Relaxed structures: amorphous Sn47Ga22In22W9 oxide

A learned potential made each cell by melting and quenching, and DFT then relaxed it at 0 K.

A cell of the glass, with its volume free (Ga8In8O67Sn17W3), relaxed in r2SCAN+rVV10:
103
Lattice="10.9167 0 0 0 10.9167 0 0 0 10.9167" pbc="T T T"
Ga 5.721 4.849 0.244
O 6.572 6.523 0.195
In 1.513 10.801 0.205
O 0.039 1.295 0.525
O 3.678 6.751 0.452
O 6.909 9.289 0.541
O 8.483 2.086 0.581
W 5.397 10.313 0.641
O 4.177 3.994 0.76
O 10.611 4.042 0.932
O 6.772 3.844 1.343
O 2.232 2.598 1.383
In 8.675 4.582 1.43
O 1.781 7.512 1.748
Sn 6.856 7.676 1.824
Ga 0.426 2.646 1.861
O 4.818 0.559 1.999
O 10.318 9.578 1.993
O 8.588 6.555 2.11
O 5.056 8.918 2.17
O 2.046 10.426 2.228
Sn 3.726 7.313 2.43
O 7.661 0.442 2.578
Sn 3.414 3.594 2.704
O 5.5 6.455 2.787
In 6.872 2.45 2.882
Sn 0.969 8.865 3.066
Sn 9.528 0.013 3.178
Ga 3.393 0.279 3.15
O 8.712 3.484 3.29
O 2.98 5.502 3.266
O 10.679 1.661 3.356
O 7.735 8.618 3.405
O 0.843 3.999 3.471
O 5.167 3.696 3.621
O 0.091 7.133 3.735
O 3.152 1.953 3.941
Sn 8.942 6.975 4.045
O 2.815 8.355 3.978
Ga 1.274 5.724 4.069
In 6.602 10.28 4.185
O 6.177 1.412 4.574
O 0.095 9.972 4.563
Sn 10.254 3.286 4.65
In 5.41 5.459 4.726
O 7.446 5.871 4.73
O 4.227 10.577 4.69
O 8.604 0.047 5.053
O 9.878 5.254 5.214
Ga 4.093 8.823 5.425
Sn 4.453 1.692 5.619
O 4.345 6.949 5.656
O 9.177 7.937 5.769
O 1.59 5.913 5.886
O 6.027 9.135 5.861
O 8.752 3.012 6.042
O 0.843 2.918 6.168
Ga 8.028 4.814 6.167
O 3.82 3.5 6.268
Sn 9.954 9.719 6.284
O 6.217 4.533 6.507
Sn 8.108 1.273 6.73
In 10.527 6.569 6.865
O 10.276 0.715 6.96
O 3.059 0.913 7.003
O 6.112 1.692 7.042
Sn 2.075 4.342 7.066
O 3.441 9.017 7.19
O 8.234 10.248 7.418
Sn 1.078 1.474 7.616
O 8.633 5.765 7.616
O 10.889 8.532 7.634
In 3.954 7.038 7.706
Sn 6.75 9.016 7.752
Ga 5.097 4.025 7.852
O 0.455 5.113 8.074
O 3.574 5.104 8.211
O 5.92 7.319 8.288
O 5.496 10.48 8.468
Sn 3.425 10.495 8.558
O 1.964 2.97 8.68
O 7.975 1.66 8.806
O 1.393 10.78 8.804
Ga 6.074 1.362 8.938
O 4.709 2.636 9.068
O 2.485 7.447 9.112
O 8.215 8.124 9.076
O 10.412 2.639 9.196
Sn 7.496 6.23 9.225
O 6.127 4.74 9.327
In 10.179 8.639 9.629
Sn 10.745 4.686 9.913
O 9.484 10.579 10.033
W 9.382 1.442 10.177
O 8.784 5.017 10.235
O 3.183 0.928 10.327
Sn 3.105 2.949 10.34
O 10.896 6.716 10.353
O 1.813 5.08 10.544
O 4.126 9.563 10.52
O 6.111 0.81 10.722
W 1.917 7.006 10.722
O 1.078 8.843 10.689

A cell of the glass, with its volume free (Ga8In8O65Sn16W3), relaxed in r2SCAN+rVV10:
100
Lattice="10.8478 0 0 0 10.8478 0 0 0 10.8478" pbc="T T T"
O 2.611 2.72 0.146
W 9.717 7.118 0.149
O 6.956 10.358 0.297
O 5.868 4.639 0.441
Sn 3.281 0.889 0.703
O 8.434 4.714 0.934
O 5.47 7.488 0.852
Sn 4.128 3.838 1.013
O 0.025 5.836 1.224
O 9.497 10.644 1.211
O 4.856 1.966 1.331
Sn 6.938 6.111 1.332
O 4.518 10.035 1.446
In 0.7 10.119 1.492
O 10.487 2.56 1.599
O 10.745 8.175 1.588
O 7.665 2.033 1.823
O 8.532 7.248 1.81
Sn 3.721 8.218 1.97
In 6.252 0.54 2.112
Sn 9.939 4.316 2.208
O 2.252 0.917 2.398
O 2.795 6.396 2.351
Sn 9.364 1.32 2.659
Sn 0.889 6.863 2.834
O 1.986 8.908 2.863
O 3.614 3.741 2.953
O 7.032 9.636 3.006
O 6.094 5.525 3.092
In 9.03 8.862 3.111
O 0.483 4.946 3.547
O 10.585 10.469 3.453
O 8.591 4.768 3.697
O 4.643 7.816 3.704
O 5.107 0.868 3.941
Sn 3.308 1.768 3.851
In 3.714 5.596 4.08
O 10.487 2.486 4.31
O 10.684 7.792 4.288
O 8.346 0.888 4.42
O 6.701 2.966 4.634
W 6.985 4.689 4.572
O 7.955 7.711 4.56
Sn 6.191 8.705 4.608
Sn 1.181 9.558 4.767
O 2.255 0.419 5.095
Ga 6.49 1.137 5.257
O 2.701 2.937 5.34
Sn 0.828 3.929 5.348
O 5.171 5.182 5.438
O 2.067 5.608 5.435
O 2.358 8.314 5.677
Sn 9.894 1.213 5.76
O 6.664 10.23 5.845
In 9.227 6.771 5.896
O 7.568 5.292 6.139
O 10.577 10.171 6.14
O 10.213 4.899 6.399
O 5.664 7.924 6.375
O 5.362 1.899 6.602
Ga 2.347 1.475 6.744
O 0.641 2.278 6.739
Ga 5.159 6.265 6.93
Sn 1.789 6.949 7.022
O 10.693 7.569 7.13
O 8.842 1.83 7.248
O 3.426 0.148 7.64
O 8.135 7.448 7.632
In 6.843 9.14 7.706
O 3.572 6.622 7.804
O 1.337 5.194 8.109
Sn 10.518 9.34 8.139
O 3.195 2.569 8.164
W 5.008 1.433 8.322
Ga 10.272 4.707 8.318
O 6.261 0.211 8.387
O 1.622 8.602 8.424
O 5.846 5.804 8.585
O 8.621 9.932 8.645
O 0.292 0.288 8.71
Ga 10.038 1.754 8.679
Ga 7.651 6.033 8.68
O 8.45 4.401 8.844
O 5.099 8.717 9.135
Sn 3.028 9.683 9.218
O 0.155 3.254 9.304
Sn 2.115 3.78 9.313
O 5.715 2.655 9.437
O 10.268 6.133 9.63
In 4.325 6.696 9.787
O 4.3 0.306 9.94
O 8.748 1.645 10.018
O 10.111 8.664 10.169
O 7.871 6.917 10.376
Ga 8.57 10.703 10.371
O 3.241 5.059 10.468
In 7.528 3.207 10.555
O 1.884 10.562 10.75
O 3.132 8.183 10.812
Ga 5.578 9.285 10.833

A cell of the glass, with its volume free (Ga7In7O65Sn16W4), relaxed in r2SCAN+rVV10:
99
Lattice="10.9459 0 0 0 10.9459 0 0 0 10.9459" pbc="T T T"
O 3.66 7.125 0.051
W 8.556 0.113 0.266
O 0.005 3.363 0.307
O 0.33 7.62 0.269
O 10.352 10.728 0.27
O 4.968 4.558 0.471
In 1.008 1.272 0.564
O 2.976 1.976 0.55
In 6.725 3.247 0.574
Ga 4.556 0.995 0.725
O 8.326 1.736 0.879
Sn 5.343 6.48 0.95
Ga 8.691 6.233 1.108
Ga 0.724 9.274 1.113
In 1.758 6.423 1.246
O 8.275 4.42 1.339
O 8.009 9.975 1.539
O 2.474 4.52 1.742
O 5.467 8.289 1.729
O 5.709 1.91 1.843
O 2.265 8.449 2.008
Sn 10.047 3.7 2.104
O 10.459 5.756 2.231
O 4.235 10.733 2.321
O 0.3 2.056 2.421
O 1.556 10.809 2.37
O 8.07 7.391 2.506
O 10.64 8.714 2.636
O 5.695 5.807 2.9
W 3.071 9.733 3.167
Sn 8.81 9.125 3.336
O 3.304 2.417 3.482
O 1.926 6.142 3.547
Sn 6.063 7.659 3.502
Ga 5.085 1.904 3.554
O 8.97 3.13 3.633
Ga 2.645 4.24 3.567
Sn 1.589 1.43 3.889
Sn 0.074 7.01 3.949
O 4.032 8.336 3.971
O 8.566 0.062 4.07
O 6.114 3.325 4.149
O 1.186 3.499 4.498
O 7.028 9.063 4.454
O 2.701 10.731 4.622
O 3.966 4.994 4.689
O 5.304 0.632 4.78
Sn 9.585 1.746 4.824
O 9.514 8.015 4.878
O 0.226 0.668 5.046
O 1.466 8.12 5.03
W 5.95 4.839 5.079
O 7.598 5.506 5.061
Sn 3.127 6.826 5.152
O 10.578 5.646 5.383
O 5.497 6.87 5.441
Sn 6.956 10.877 5.413
O 8.148 1.363 6.178
O 10.003 2.988 6.427
Sn 0.675 4.235 6.389
In 9.018 6.632 6.418
O 5.775 4.214 6.741
O 2.212 5.629 6.654
O 3.564 7.985 6.726
O 1.921 2.503 6.793
In 1.353 8.576 7.047
O 6.336 9.973 7.076
Sn 5.555 7.997 7.254
O 1.342 10.609 7.464
Sn 8.235 2.842 7.586
O 8.402 4.881 7.629
O 10.514 7.655 7.64
O 7.5 7.438 7.713
O 6.371 1.801 7.816
W 2.092 1.186 7.976
O 3.825 0.831 8.254
O 0.246 4.706 8.336
In 3.197 5.915 8.512
O 5.257 6.36 8.509
Ga 5.361 3.113 8.659
O 4.826 9.099 8.775
Sn 5.705 0.071 8.887
O 3.676 3.783 8.931
O 2.123 7.813 8.915
Sn 7.286 5.879 9.024
O 9.184 2.434 9.242
In 0.186 6.702 9.349
O 1.231 1.739 9.417
O 6.804 3.993 9.482
Ga 10.165 3.922 9.683
O 7.59 10.689 9.737
O 5.502 1.855 10.195
O 1.94 5.348 10.234
O 9.365 5.711 10.162
Sn 3.384 8.955 10.19
O 1.859 10.111 10.74
O 4.731 10.428 10.691
Sn 3.126 3.861 10.911
O 7.089 6.616 10.903

A cell of the glass, with its volume free (Ga8In8O67Sn17W3), relaxed in r2SCAN+rVV10:
103
Lattice="10.8809 0 0 0 10.8809 0 0 0 10.8809" pbc="T T T"
O 0.379 3.976 0.142
O 2.963 0.613 0.362
O 10.02 6.114 0.49
O 5.492 1.563 0.605
O 9.605 10.081 0.659
O 3.105 3.247 0.869
O 6.693 9.793 0.896
O 7.16 5.909 0.987
Ga 6.775 7.822 0.956
In 10.274 8.11 1.018
O 4.663 5.676 1.14
O 1.676 6.047 1.187
O 10.705 1.8 1.624
O 1.152 8.926 1.716
O 3.748 9.257 1.677
Sn 5.034 10.792 1.686
O 8.146 1.381 1.996
Sn 0.054 4.992 1.966
In 3.13 4.855 2.216
Sn 8.3 10.276 2.207
O 8.555 8.273 2.428
Ga 6.058 5.685 2.548
O 9.425 3.886 2.687
O 5.951 7.62 2.711
O 4.123 1.106 2.906
W 9.591 2.088 3.006
Ga 2.491 8.962 3.082
O 1.422 4.285 3.23
O 10.48 6.542 3.244
O 6.561 10.533 3.421
O 4.793 4.65 3.521
O 9.579 0.066 3.629
O 7.582 5.548 3.73
O 1.633 10.474 3.998
Sn 8.764 7.189 4.149
O 2.384 7.374 4.128
O 7.932 2.49 4.298
O 10.767 2.145 4.442
Sn 5.732 8.76 4.39
O 3.938 9.547 4.424
Sn 3.263 0.677 4.6
O 2.881 2.694 4.644
Ga 6.957 0.954 4.829
Ga 0.727 6.975 4.845
Ga 10.839 10.261 4.815
Ga 1.156 3.469 4.924
O 10.314 8.414 4.964
Ga 7.913 4.205 5.063
O 7.629 8.614 5.059
O 5.338 1.858 5.261
Sn 4.488 3.79 5.302
O 0.316 5.191 5.465
O 5.322 7.094 5.468
O 8.435 0.39 6.011
O 6.301 4.466 6
O 8.517 6.143 6.021
O 3.127 5.15 6.125
O 6.013 10.49 6.107
In 3.326 7.282 6.176
O 9.061 3.643 6.536
O 0.379 10.653 6.567
O 3.193 0.611 6.664
O 1.28 7.471 6.714
O 1.323 2.857 6.752
Sn 7.711 9.576 6.866
Sn 6.469 6.179 7.001
Sn 10.092 5.242 7.118
Sn 5.087 1.243 7.248
O 4.295 3.179 7.271
O 4.124 8.923 7.293
In 8.939 1.776 7.453
O 6.886 7.953 7.709
Sn 1.425 1.046 7.763
O 6.892 2.077 7.844
Sn 2.582 4.088 7.823
In 0.399 8.869 7.977
O 4.686 6.685 8.135
O 9.255 9.487 8.137
O 0.804 4.916 8.329
O 10.595 1.79 8.643
O 9.53 6.233 8.696
W 5.133 8.644 8.749
O 6.439 10.015 8.734
O 6.766 5.381 8.907
O 2.465 2.371 9.145
O 1.419 10.369 9.056
O 4.845 1.171 9.2
O 2.991 5.234 9.513
O 3.981 9.411 9.847
O 8.31 1.09 9.909
Sn 6.717 2.32 9.886
O 0.886 7.826 9.9
O 5.12 3.558 10.044
Sn 4.96 5.586 10.027
In 8.249 9.874 9.953
Sn 1.045 5.781 10.148
Sn 8.321 5.753 10.21
O 8.3 3.655 10.298
O 5.602 7.527 10.293
W 3.687 2.084 10.567
In 10.011 2.345 10.571
O 8.252 7.863 10.584
In 2.174 9.483 10.872

A cell of the glass, with its volume free (Ga8In8O67Sn17W3), relaxed in r2SCAN+rVV10:
103
Lattice="10.8895 0 0 0 10.8895 0 0 0 10.8895" pbc="T T T"
W 8.742 5.521 0
O 10.384 6.247 0.17
O 0.482 0.966 0.342
Sn 1.33 2.799 0.417
O 6.392 5.043 0.36
O 1.951 8.591 0.352
O 2.254 4.622 0.523
O 10.391 9.18 0.5
In 9.013 1.789 0.74
O 7.917 7.241 0.738
Sn 5.953 6.915 1.073
O 4.892 8.728 1.119
Sn 4.26 1.401 1.341
Sn 1.001 10.261 1.394
Sn 8.66 8.967 1.498
O 4.114 6.197 1.569
O 10.482 3.023 1.674
O 4.609 3.405 1.767
O 2.885 0.04 1.869
O 7.303 2.05 1.934
O 8.549 4.943 2.01
Sn 3.124 8.014 1.958
O 8.956 0.026 2.071
In 6.644 3.988 2.308
O 2.066 2.745 2.399
Sn 2.802 4.732 2.47
O 6.978 9.271 2.618
O 1.867 6.541 2.687
O 5.211 0.624 2.935
O 9.606 7.774 2.945
O 6.548 6.395 2.985
O 1.553 9.019 2.955
Sn 7.256 0.387 3.196
O 0.493 0.26 3.283
Sn 0.265 2.247 3.37
Sn 8.736 5.993 3.71
O 4.006 8.698 3.763
Sn 0.596 7.594 3.959
In 3.374 10.835 3.952
O 9.452 1.633 4.327
O 6.053 3.869 4.318
O 10.742 5.807 4.263
In 6.405 8.12 4.302
O 3.224 4.697 4.377
O 3.566 1.926 4.71
O 8.104 10.107 4.837
O 0.992 3.231 4.894
O 8.959 4.319 4.904
O 6.823 1.315 4.972
Ga 4.889 5.144 5.016
Sn 10.053 10.653 4.955
Ga 5.271 2.313 5.253
O 7.874 6.937 5.274
O 4.991 6.895 5.393
O 10.552 8.754 5.455
O 1.78 7.333 5.688
O 5.725 9.632 5.655
Sn 3.58 8.295 5.835
O 0.697 0.578 5.936
In 8.355 2.582 5.91
Ga 2.664 3.204 5.881
Sn 10.789 4.578 5.921
O 3.008 10.236 5.886
O 4.533 3.815 6.392
W 6.866 10.611 6.725
O 1.705 4.577 6.925
O 8.492 0.689 6.962
O 5.616 1.358 6.982
O 10.066 6.137 6.983
O 10.055 3.112 7.11
O 7.446 3.902 7.179
In 7.946 5.993 7.154
Sn 0.356 7.727 7.243
O 2.747 1.889 7.342
W 1.791 0.167 7.421
O 7.763 9.255 7.528
O 1.434 9.318 7.656
Ga 5.76 4.032 7.798
O 5.932 5.863 7.755
O 3.843 8.164 7.753
O 0.355 0.651 8.487
O 5.865 10.482 8.458
Ga 4.616 6.811 8.569
Ga 10.35 2.301 8.691
Ga 1.761 4.972 8.746
Sn 4.498 1.255 8.754
O 3.101 10.783 8.796
O 1.187 6.723 8.884
O 10.199 8.47 8.855
In 9.138 10.219 9.035
O 3.599 5.295 9.077
O 5.34 3.007 9.24
O 8.326 6.051 9.251
O 0.746 3.481 9.477
O 9.02 1.331 9.614
O 5.65 7.557 9.934
Ga 0.426 7.777 10.314
Sn 5.79 9.543 10.266
O 3.214 2.199 10.639
O 8.923 3.776 10.571
O 5.222 0.535 10.699
In 4.357 4.228 10.685
O 7.737 9.764 10.652

A cell of the glass, with its volume free (Ga8In8O67Sn17W3), relaxed in r2SCAN+rVV10:
103
Lattice="10.919 0 0 0 10.919 0 0 0 10.919" pbc="T T T"
O 1.927 9.904 0.019
O 5.649 1.452 0.169
In 7.294 7.976 0.195
Sn 0.051 9.034 0.222
In 0.415 2.967 0.28
O 4.658 9.866 0.549
O 5.754 6.679 0.579
Ga 3.155 8.643 0.679
O 8.433 1.131 0.923
O 9.151 8.695 0.919
O 3.632 5.191 1.036
Sn 6.999 2.673 1.079
O 10.262 6.214 1.344
O 1.236 4.497 1.369
O 7.515 4.625 1.437
O 3.081 1.858 1.482
O 0.181 1.315 1.569
O 1.987 7.331 1.66
O 9.73 3.525 1.752
O 6.94 9.357 1.864
In 1.864 0.247 2.029
W 9.184 5.237 2.247
O 0.474 9.497 2.175
O 5.432 3.419 2.391
W 2.377 5.437 2.362
In 5.801 5.56 2.372
O 7.961 6.794 2.461
O 3.139 9.482 2.544
Sn 5.151 9.961 2.487
Sn 9.472 1.363 2.704
Sn 8.546 8.714 2.947
O 7.678 2.167 3.01
O 3.994 6.527 3.082
O 5.308 0.838 3.218
Sn 3.878 2.368 3.274
O 2.904 4.12 3.504
Sn 1.464 8.316 3.477
O 9.368 10.479 3.577
O 2.381 1.157 3.912
O 1.347 6.207 3.865
O 9.666 5.111 4.031
O 5.418 8.833 4.108
O 10.421 7.872 4.196
Ga 6.491 1.939 4.42
O 6.209 6.118 4.414
O 10.163 2.15 4.501
Sn 4.464 7.154 4.9
O 7.995 8.802 4.916
O 7.357 3.548 5.115
O 2.752 8.222 5.088
O 0.928 10.03 5.101
O 4.788 2.439 5.192
In 1.024 1.543 5.421
O 7.063 0.525 5.476
Ga 9.17 3.34 5.507
Sn 10.866 6.084 5.505
Ga 6.229 9.706 5.534
Sn 9.899 9.338 5.572
O 1.511 3.457 6.067
Sn 6.448 5.058 6.054
O 4.388 5.412 6.127
O 4.403 10.466 6.069
Ga 2.565 9.803 6.173
O 9.778 4.712 6.57
O 5.192 8.009 6.615
O 1.573 6.15 6.741
O 7.496 6.687 6.846
O 10.203 7.598 6.818
Sn 4.263 1.327 6.947
O 9.74 10.733 6.915
O 2.235 0.776 6.961
Sn 2.802 4.509 7.064
O 8.866 2.34 7.163
Sn 7.929 0.541 7.337
O 7.011 9.576 7.26
O 4.117 3.12 7.838
O 7.008 4.295 7.787
O 6.1 1.441 7.939
W 6.518 7.787 7.932
O 2.082 9.25 7.873
In 1.962 7.312 8.535
Sn 8.933 3.788 8.587
Ga 9.739 7.021 8.574
O 5.594 6.425 8.692
Ga 5.988 3.173 8.813
O 2.831 5.368 8.898
In 1.709 0.099 9.046
O 3.973 0.525 9.062
O 8.133 7.718 9.128
O 7.78 0.12 9.348
O 9.812 5.348 9.296
O 6.006 8.856 9.538
O 0.217 7.722 9.639
O 10.051 2.453 9.654
O 1.792 2.071 9.882
O 10.603 10.602 9.915
Sn 5.722 10.792 9.866
O 7.52 3.057 9.955
O 3.36 7.592 10.119
Ga 9.232 0.87 10.221
O 5.01 3.927 10.207
Sn 4.377 5.865 10.205
In 3.715 2.317 10.51
